Relaxed structures: Fm-3m Ir(100) on Cmcm Hf3AlN(001)

12 cells of Ir(100) on 5 of Hf3AlN(001), with [05-1] along [510]; the film is strained by +4.5% and +1.3% in the plane and −2.0% along its normal. The learned potential PET-MAD placed the film on the substrate, for up to three pairs of terminations. DFT then relaxed up to 6 Å on each side of the interface, with the rest of the substrate held and the rest of the film rigid, and the same atoms of each slab alone.

The interface (Al15Hf45Ir84N15), relaxed in r2SCAN+rVV10:
159
Lattice="-8.237 -5.6627 0 8.237 -5.6627 0 0 0 38.4" pbc="T T F"
Hf -3.292 -7.142 6.961
Hf 0.003 -7.142 6.961
Hf 3.298 -7.142 6.961
Hf -1.645 -1.48 6.961
Hf 1.65 -1.48 6.961
N -4.944 -5.727 7.121
N -1.65 -5.727 7.121
N 1.645 -5.727 7.121
N 4.94 -5.727 7.121
N -0.002 -0.064 7.121
Hf -1.65 -9.894 7.567
Hf 1.645 -9.894 7.567
Hf -3.297 -4.231 7.567
Hf -0.003 -4.231 7.567
Hf 3.292 -4.231 7.567
Al -3.288 -8.481 9.43
Al 0.007 -8.481 9.43
Al 3.301 -8.481 9.43
Al -1.641 -2.818 9.43
Al 1.654 -2.818 9.43
Hf -4.94 -6.126 9.45
Hf -1.645 -6.126 9.45
Hf 1.649 -6.126 9.45
Hf 4.944 -6.126 9.45
Hf 0.002 -0.463 9.45
Hf -1.648 -9.863 11.301
Hf 1.647 -9.863 11.301
Hf -3.295 -4.2 11.301
Hf -0.001 -4.2 11.301
Hf 3.294 -4.2 11.301
N -4.942 -5.663 11.652
N -1.647 -5.663 11.652
N 1.647 -5.663 11.652
N 4.942 -5.663 11.652
N 0 0 11.652
Hf -3.295 -7.118 12.024
Hf 0 -7.118 12.024
Hf 3.295 -7.118 12.024
Hf -1.647 -1.456 12.024
Hf 1.647 -1.456 12.024
Hf -0.013 -10.849 13.862
Al -1.663 -8.511 13.886
Al 1.633 -8.519 13.864
Hf -4.943 -5.173 13.871
Hf -1.647 -5.173 13.871
Hf 1.66 -5.186 13.862
Hf 4.942 -5.2 13.861
Al -3.295 -2.871 13.878
Al 0.015 -2.857 13.864
Al 3.311 -2.849 13.886
Hf 3.292 -7.164 15.772
Hf -3.295 -7.093 15.822
Hf 0.004 -7.13 15.787
Hf -1.644 -1.502 15.773
Hf 1.645 -1.468 15.787
N 1.685 -5.678 16.042
N 4.943 -5.691 16.049
N 8.201 -5.678 16.042
N -4.955 -5.646 16.04
N -1.634 -5.646 16.04
Hf -1.695 -9.866 16.402
Hf 1.575 -9.862 16.365
Hf 0.074 -4.199 16.364
Hf 3.344 -4.204 16.402
Hf -3.295 -4.174 16.474
Hf 4.944 -6.228 18.284
Hf 1.775 -6.052 18.287
Hf -5.099 -5.959 18.296
Hf -1.491 -5.959 18.295
Hf -0.125 -0.39 18.287
Al 2.889 -8.689 18.495
Al -0.251 -8.577 18.465
Al -3.293 -8.514 18.488
Al -1.24 -3.027 18.494
Al 1.901 -2.915 18.464
Ir 3.503 -4.501 19.844
Ir 6.386 -4.501 19.846
Ir 1.022 -10.113 19.967
Ir 0.633 -4.451 19.973
Ir 0.823 -7.338 20.339
Ir 3.576 -7.279 20.35
Ir 0.831 -1.675 20.338
Ir -1.922 -1.616 20.349
Ir -4.661 -7.406 20.374
Ir -1.922 -7.406 20.374
Ir -4.595 -4.489 20.401
Ir -1.987 -4.489 20.403
Ir -3.291 -8.875 22.128
Ir -0.54 -8.862 22.104
Ir -6.026 -5.898 22.126
Ir -0.557 -5.899 22.126
Ir 2.173 -5.874 22.106
Ir 4.946 -5.864 22.116
Ir 7.718 -5.874 22.106
Ir 2.194 -3.199 22.104
Ir 2.192 -8.76 22.151
Ir -3.291 -5.982 22.17
Ir -0.538 -3.096 22.151
Ir -3.291 -2.978 22.201
Ir 0.837 -10.174 23.991
Ir -4.684 -7.386 23.973
Ir -1.899 -7.387 23.973
Ir 0.816 -7.34 23.969
Ir 3.547 -7.297 23.992
Ir -4.654 -4.506 23.988
Ir -1.929 -4.506 23.988
Ir 0.817 -4.511 23.991
Ir 3.564 -4.516 23.994
Ir 6.327 -4.516 23.994
Ir 0.838 -1.677 23.969
Ir -1.893 -1.634 23.992
Ir -3.292 -8.756 25.86
Ir -0.546 -8.756 25.86
Ir 2.2 -8.756 25.86
Ir -6.037 -5.924 25.86
Ir -3.292 -5.925 25.86
Ir -0.546 -5.925 25.86
Ir 2.2 -5.925 25.86
Ir 4.946 -5.925 25.86
Ir 7.691 -5.925 25.86
Ir -3.291 -3.093 25.86
Ir -0.546 -3.093 25.86
Ir 2.2 -3.093 25.86
Ir 0.828 -10.171 27.751
Ir -4.663 -7.34 27.751
Ir -1.918 -7.34 27.751
Ir 0.828 -7.34 27.751
Ir 3.574 -7.34 27.751
Ir -4.663 -4.509 27.751
Ir -1.918 -4.509 27.751
Ir 0.828 -4.509 27.751
Ir 3.574 -4.509 27.751
Ir 6.319 -4.509 27.751
Ir -1.918 -1.678 27.751
Ir 0.828 -1.677 27.751
Ir -3.289 -8.758 29.643
Ir -0.544 -8.758 29.643
Ir 2.202 -8.758 29.643
Ir -6.035 -5.927 29.643
Ir -3.289 -5.927 29.643
Ir -0.544 -5.927 29.643
Ir 2.202 -5.927 29.643
Ir 4.948 -5.927 29.643
Ir 7.693 -5.927 29.643
Ir -3.289 -3.095 29.643
Ir -0.544 -3.095 29.643
Ir 2.202 -3.095 29.643
Ir 0.832 -10.176 31.406
Ir -4.66 -7.345 31.406
Ir -1.914 -7.345 31.406
Ir 0.832 -7.344 31.406
Ir 3.578 -7.344 31.406
Ir -4.66 -4.513 31.406
Ir -1.914 -4.513 31.406
Ir 0.832 -4.513 31.406
Ir 3.578 -4.513 31.406
Ir 6.323 -4.513 31.406
Ir -1.914 -1.682 31.406
Ir 0.832 -1.682 31.406

The strained slab of Fm-3m Ir(100) alone (Ir84), relaxed in r2SCAN+rVV10:
84
Lattice="-8.237 -5.6627 0 8.237 -5.6627 0 0 0 25.6" pbc="T T F"
Ir 0.829 -10.168 7.278
Ir -4.662 -7.337 7.278
Ir -1.916 -7.337 7.278
Ir 0.829 -7.336 7.278
Ir 3.575 -7.336 7.278
Ir -4.662 -4.506 7.278
Ir -1.916 -4.505 7.278
Ir 0.829 -4.505 7.278
Ir 3.575 -4.505 7.278
Ir 6.321 -4.505 7.278
Ir -1.917 -1.674 7.278
Ir 0.829 -1.674 7.278
Ir -3.289 -8.752 9.033
Ir -0.543 -8.752 9.033
Ir 2.202 -8.752 9.033
Ir -6.035 -5.921 9.033
Ir -3.289 -5.921 9.033
Ir -0.543 -5.921 9.033
Ir 2.203 -5.921 9.033
Ir 4.948 -5.921 9.033
Ir 7.694 -5.921 9.033
Ir -3.289 -3.09 9.033
Ir -0.543 -3.09 9.033
Ir 2.202 -3.089 9.033
Ir 0.829 -10.168 10.931
Ir -4.662 -7.337 10.932
Ir -1.916 -7.337 10.932
Ir 0.83 -7.337 10.932
Ir 3.575 -7.337 10.932
Ir -4.662 -4.505 10.931
Ir -1.916 -4.505 10.931
Ir 0.829 -4.505 10.931
Ir 3.575 -4.505 10.932
Ir 6.321 -4.505 10.931
Ir -1.916 -1.674 10.932
Ir 0.829 -1.674 10.932
Ir -3.29 -8.752 12.8
Ir -0.544 -8.752 12.8
Ir 2.202 -8.752 12.8
Ir -6.035 -5.921 12.8
Ir -3.29 -5.921 12.8
Ir -0.544 -5.921 12.8
Ir 2.202 -5.921 12.8
Ir 4.947 -5.921 12.8
Ir 7.693 -5.921 12.8
Ir -3.29 -3.089 12.8
Ir -0.544 -3.089 12.8
Ir 2.202 -3.089 12.8
Ir 0.83 -10.168 14.69
Ir -4.662 -7.337 14.69
Ir -1.916 -7.337 14.69
Ir 0.83 -7.337 14.69
Ir 3.575 -7.337 14.69
Ir -4.662 -4.505 14.69
Ir -1.916 -4.505 14.69
Ir 0.83 -4.505 14.69
Ir 3.575 -4.505 14.69
Ir 6.321 -4.505 14.69
Ir -1.916 -1.674 14.69
Ir 0.83 -1.674 14.69
Ir -3.288 -8.755 16.583
Ir -0.542 -8.755 16.583
Ir 2.204 -8.755 16.583
Ir -6.033 -5.923 16.583
Ir -3.288 -5.923 16.583
Ir -0.542 -5.923 16.583
Ir 2.204 -5.923 16.583
Ir 4.949 -5.923 16.583
Ir 7.695 -5.923 16.583
Ir -3.288 -3.092 16.583
Ir -0.542 -3.092 16.583
Ir 2.204 -3.092 16.583
Ir 0.834 -10.172 18.346
Ir -4.658 -7.341 18.346
Ir -1.912 -7.341 18.346
Ir 0.834 -7.341 18.346
Ir 3.579 -7.341 18.346
Ir -4.658 -4.51 18.346
Ir -1.912 -4.51 18.346
Ir 0.834 -4.51 18.346
Ir 3.579 -4.51 18.346
Ir 6.325 -4.51 18.346
Ir -1.912 -1.678 18.346
Ir 0.834 -1.678 18.346

The interface (Al15Hf45Ir84N15), relaxed in r2SCAN+rVV10:
159
Lattice="-8.237 -5.6627 0 8.237 -5.6627 0 0 0 38.4" pbc="T T F"
Al -3.293 -8.538 6.871
Al 0.002 -8.538 6.871
Al 3.296 -8.538 6.871
Al -1.646 -2.876 6.871
Al 1.649 -2.876 6.871
Hf -4.944 -6.16 7.112
Hf -1.649 -6.16 7.112
Hf 1.646 -6.16 7.112
Hf 4.941 -6.16 7.112
Hf -0.001 -0.497 7.112
Hf -1.649 -9.866 8.837
Hf 1.646 -9.866 8.837
Hf -3.296 -4.203 8.837
Hf -0.001 -4.203 8.837
Hf 3.294 -4.203 8.837
N -4.943 -5.676 9.24
N -1.648 -5.676 9.24
N 1.647 -5.676 9.24
N 4.941 -5.676 9.24
N -0.001 -0.014 9.24
Hf -3.296 -7.131 9.575
Hf -0.001 -7.131 9.575
Hf 3.294 -7.131 9.575
Hf -1.648 -1.468 9.575
Hf 1.646 -1.468 9.575
Hf 0.001 -10.854 11.412
Al -1.646 -8.543 11.422
Al 1.649 -8.543 11.422
Hf -4.942 -5.191 11.412
Hf -1.647 -5.191 11.412
Hf 1.648 -5.191 11.412
Hf 4.943 -5.191 11.412
Al -3.294 -2.88 11.422
Al 0.001 -2.88 11.422
Al 3.296 -2.88 11.422
Hf -3.295 -7.118 13.248
Hf 0 -7.118 13.248
Hf 3.295 -7.118 13.248
Hf -1.647 -1.456 13.248
Hf 1.647 -1.456 13.248
N -4.942 -5.663 13.62
N -1.647 -5.663 13.62
N 1.647 -5.663 13.62
N 4.942 -5.663 13.62
N 0 0 13.62
Hf -1.647 -9.873 13.991
Hf 1.651 -9.87 13.989
Hf -3.297 -4.192 14.006
Hf 0.002 -4.193 14.006
Hf 3.291 -4.207 13.989
Hf 4.9 -6.171 15.79
Hf -4.91 -6.074 15.84
Hf -1.648 -6.065 15.842
Hf 1.614 -6.075 15.84
Hf 0.043 -0.508 15.79
Al -3.303 -8.493 15.888
Al 0.007 -8.493 15.888
Al 3.263 -8.517 15.918
Al -1.648 -2.853 15.915
Al 1.68 -2.855 15.918
N 0.001 -11.307 17.784
N 4.942 -5.646 17.784
Hf -1.648 -9.863 17.944
Hf 1.657 -9.871 18.025
N -4.862 -5.655 18.019
N -1.65 -5.664 18.016
N 1.564 -5.655 18.019
Hf 3.284 -4.21 18.025
Hf -3.265 -4.135 18.046
Hf -0.033 -4.136 18.045
Hf -3.236 -7.186 18.407
Hf -0.064 -7.185 18.407
Hf 3.181 -7.101 18.412
Hf 1.76 -1.44 18.411
Hf -1.643 -1.336 18.417
Ir -4.512 -5.624 20.197
Ir -1.654 -5.649 20.169
Ir 1.202 -5.622 20.198
Ir -1.656 -8.58 20.283
Ir 1.117 -8.598 20.302
Ir 3.866 -8.595 20.342
Ir 1.058 -2.93 20.34
Ir 3.809 -2.934 20.302
Ir -1.657 -2.997 20.352
Ir -7.199 -5.646 20.529
Ir 3.887 -5.645 20.533
Ir 6.58 -5.637 20.617
Ir 5.228 -7.23 22.198
Ir -5.797 -7.128 22.195
Ir -3.05 -7.074 22.154
Ir -0.26 -7.075 22.154
Ir 2.485 -7.13 22.195
Ir -3.03 -4.38 22.213
Ir -0.282 -4.38 22.213
Ir -0.304 -1.566 22.198
Ir -0.284 -9.79 22.263
Ir -5.764 -4.291 22.253
Ir 2.452 -4.287 22.253
Ir 5.209 -4.125 22.263
Ir 6.581 -5.718 24.046
Ir -1.655 -8.454 24.08
Ir 1.101 -8.483 24.079
Ir 3.832 -8.543 24.075
Ir -7.172 -5.716 24.061
Ir -4.406 -5.719 24.08
Ir -1.655 -5.717 24.077
Ir 1.095 -5.718 24.079
Ir 3.86 -5.716 24.061
Ir -1.656 -2.909 24.081
Ir 1.093 -2.879 24.075
Ir 3.824 -2.819 24.079
Ir -0.283 -9.947 25.947
Ir -5.774 -7.115 25.947
Ir -3.029 -7.115 25.947
Ir -0.283 -7.115 25.947
Ir 2.462 -7.115 25.947
Ir 5.208 -7.115 25.947
Ir -5.774 -4.284 25.947
Ir -3.029 -4.284 25.947
Ir -0.283 -4.284 25.947
Ir 2.462 -4.284 25.947
Ir 5.208 -4.284 25.947
Ir -0.283 -1.453 25.947
Ir -1.655 -8.531 27.838
Ir 1.09 -8.531 27.838
Ir 3.836 -8.531 27.838
Ir -7.147 -5.7 27.838
Ir -4.401 -5.7 27.838
Ir -1.655 -5.7 27.838
Ir 1.09 -5.7 27.838
Ir 3.836 -5.7 27.838
Ir 6.582 -5.7 27.838
Ir -1.655 -2.869 27.838
Ir 1.09 -2.869 27.838
Ir 3.836 -2.869 27.838
Ir -0.281 -9.949 29.73
Ir -5.772 -7.118 29.73
Ir -3.027 -7.118 29.73
Ir -0.281 -7.118 29.73
Ir 2.465 -7.118 29.73
Ir 5.21 -7.118 29.73
Ir -5.773 -4.287 29.73
Ir -3.027 -4.287 29.73
Ir -0.281 -4.287 29.73
Ir 2.465 -4.287 29.73
Ir 5.21 -4.287 29.73
Ir -0.281 -1.455 29.73
Ir -1.651 -8.536 31.493
Ir 1.094 -8.536 31.493
Ir 3.84 -8.536 31.493
Ir -7.143 -5.704 31.493
Ir -4.397 -5.704 31.493
Ir -1.651 -5.704 31.493
Ir 1.094 -5.704 31.493
Ir 3.84 -5.704 31.493
Ir 6.586 -5.704 31.493
Ir -1.651 -2.873 31.493
Ir 1.094 -2.873 31.493
Ir 3.84 -2.873 31.493
